Relaxed structures: I4/mmm Rb2HgO2(001) on F-43m CuI(110)

3 cells of Rb2HgO2(001) on 2 of CuI(110), with [010] along [1-10]; the film is strained by +3.5% and −2.4% in the plane and −0.2% along its normal. The learned potential PET-MAD placed the film on the substrate, for up to three pairs of terminations. DFT then relaxed up to 6 Å on each side of the interface, with the rest of the substrate held and the rest of the film rigid, and the same atoms of each slab alone.

The interface (18 Cu, 9 Hg, 18 I, 18 O and 18 Rb atoms), relaxed in r2SCAN+rVV10:
81
Lattice="4.2321 0 0 0 11.9703 0 0 0 53.76" pbc="T T F"
I 2.1 1.431 7.335
I 2.1 7.417 7.335
Cu 4.214 0.667 8.526
Cu 4.214 6.653 8.526
Cu 2.138 2.717 9.517
Cu 2.138 8.703 9.517
I 0.013 4.346 9.649
I 0.013 10.332 9.649
Cu 0.006 5.941 11.65
Cu 0.006 11.926 11.65
I 2.12 1.448 11.772
I 2.12 7.434 11.772
Cu 2.116 2.993 13.846
I 0 4.489 13.846
Cu 2.116 8.978 13.846
I 0 10.474 13.846
Cu 0 0 15.962
I 2.116 1.496 15.962
Cu 0 5.985 15.962
I 2.116 7.481 15.962
Cu 2.116 2.993 18.078
I 0 4.489 18.078
Cu 2.116 8.978 18.078
I 0 10.474 18.078
I 2.135 1.41 20.125
I 2.119 7.342 20.071
Cu 0.01 5.901 20.396
Cu 0.03 11.895 20.395
I 0.032 10.138 22.259
Cu 1.865 2.701 22.358
I 4.084 4.321 22.381
Cu 2.128 8.458 22.373
Cu 0.232 0.637 23.031
Cu 0.052 6.837 23.169
I 2.331 1.212 24.372
I 2.16 7.318 24.619
Rb 0.163 5.294 27.292
Rb 0.168 9.38 27.275
Rb 0.188 1.369 27.469
O 2.286 7.334 27.719
O 2.292 3.366 27.797
O 2.295 11.329 27.776
Hg 2.29 7.326 29.691
Hg 2.296 11.31 29.742
Hg 2.294 3.365 29.761
O 2.295 3.342 31.726
O 2.294 7.326 31.66
O 2.295 11.311 31.708
Rb 0.178 1.343 32.093
Rb 0.178 5.333 32.093
Rb 0.178 9.323 32.093
Rb 2.294 3.338 34.451
Rb 2.294 7.328 34.451
Rb 2.294 11.318 34.451
O 0.178 1.343 34.846
O 0.178 5.333 34.846
O 0.178 9.324 34.846
Hg 0.178 1.343 36.831
Hg 0.178 5.333 36.831
Hg 0.178 9.323 36.831
O 0.178 1.344 38.815
O 0.178 5.334 38.815
O 0.178 9.324 38.815
Rb 2.294 3.338 39.21
Rb 2.294 7.328 39.21
Rb 2.294 11.319 39.21
Rb 0.178 1.343 41.568
Rb 0.178 5.333 41.568
Rb 0.178 9.323 41.568
O 2.294 3.338 41.963
O 2.294 7.329 41.963
O 2.294 11.319 41.963
Hg 2.296 3.341 43.931
Hg 2.296 7.331 43.931
Hg 2.296 11.321 43.931
O 2.298 3.342 45.902
O 2.298 7.332 45.902
O 2.298 11.322 45.902
Rb 0.18 1.345 46.367
Rb 0.18 5.336 46.367
Rb 0.18 9.326 46.367

The strained slab of I4/mmm Rb2HgO2(001) alone (9 Hg, 18 O and 18 Rb atoms), relaxed in r2SCAN+rVV10:
45
Lattice="4.2321 0 0 0 11.9703 0 0 0 33.6" pbc="T T F"
Rb 0.191 1.35 7.323
Rb 0.189 5.34 7.322
Rb 0.19 9.331 7.321
O 2.308 3.348 7.737
O 2.308 7.338 7.735
O 2.308 11.328 7.737
Hg 2.304 3.341 9.704
Hg 2.303 7.331 9.703
Hg 2.304 11.321 9.704
O 2.299 3.334 11.671
O 2.299 7.324 11.67
O 2.299 11.314 11.671
Rb 0.184 1.339 12.075
Rb 0.184 5.329 12.075
Rb 0.184 9.319 12.075
Rb 2.3 3.334 14.432
Rb 2.3 7.324 14.432
Rb 2.3 11.314 14.432
O 0.184 1.339 14.828
O 0.184 5.329 14.828
O 0.184 9.319 14.828
Hg 0.184 1.339 16.812
Hg 0.184 5.329 16.812
Hg 0.184 9.319 16.812
O 0.184 1.339 18.797
O 0.184 5.329 18.797
O 0.184 9.319 18.797
Rb 2.3 3.334 19.192
Rb 2.3 7.324 19.192
Rb 2.3 11.314 19.192
Rb 0.184 1.339 21.549
Rb 0.184 5.329 21.549
Rb 0.184 9.319 21.549
O 2.3 3.334 21.945
O 2.3 7.324 21.945
O 2.3 11.314 21.945
Hg 2.302 3.337 23.913
Hg 2.302 7.327 23.913
Hg 2.302 11.317 23.913
O 2.304 3.338 25.883
O 2.304 7.328 25.883
O 2.304 11.318 25.883
Rb 0.186 1.341 26.349
Rb 0.186 5.331 26.349
Rb 0.186 9.321 26.349
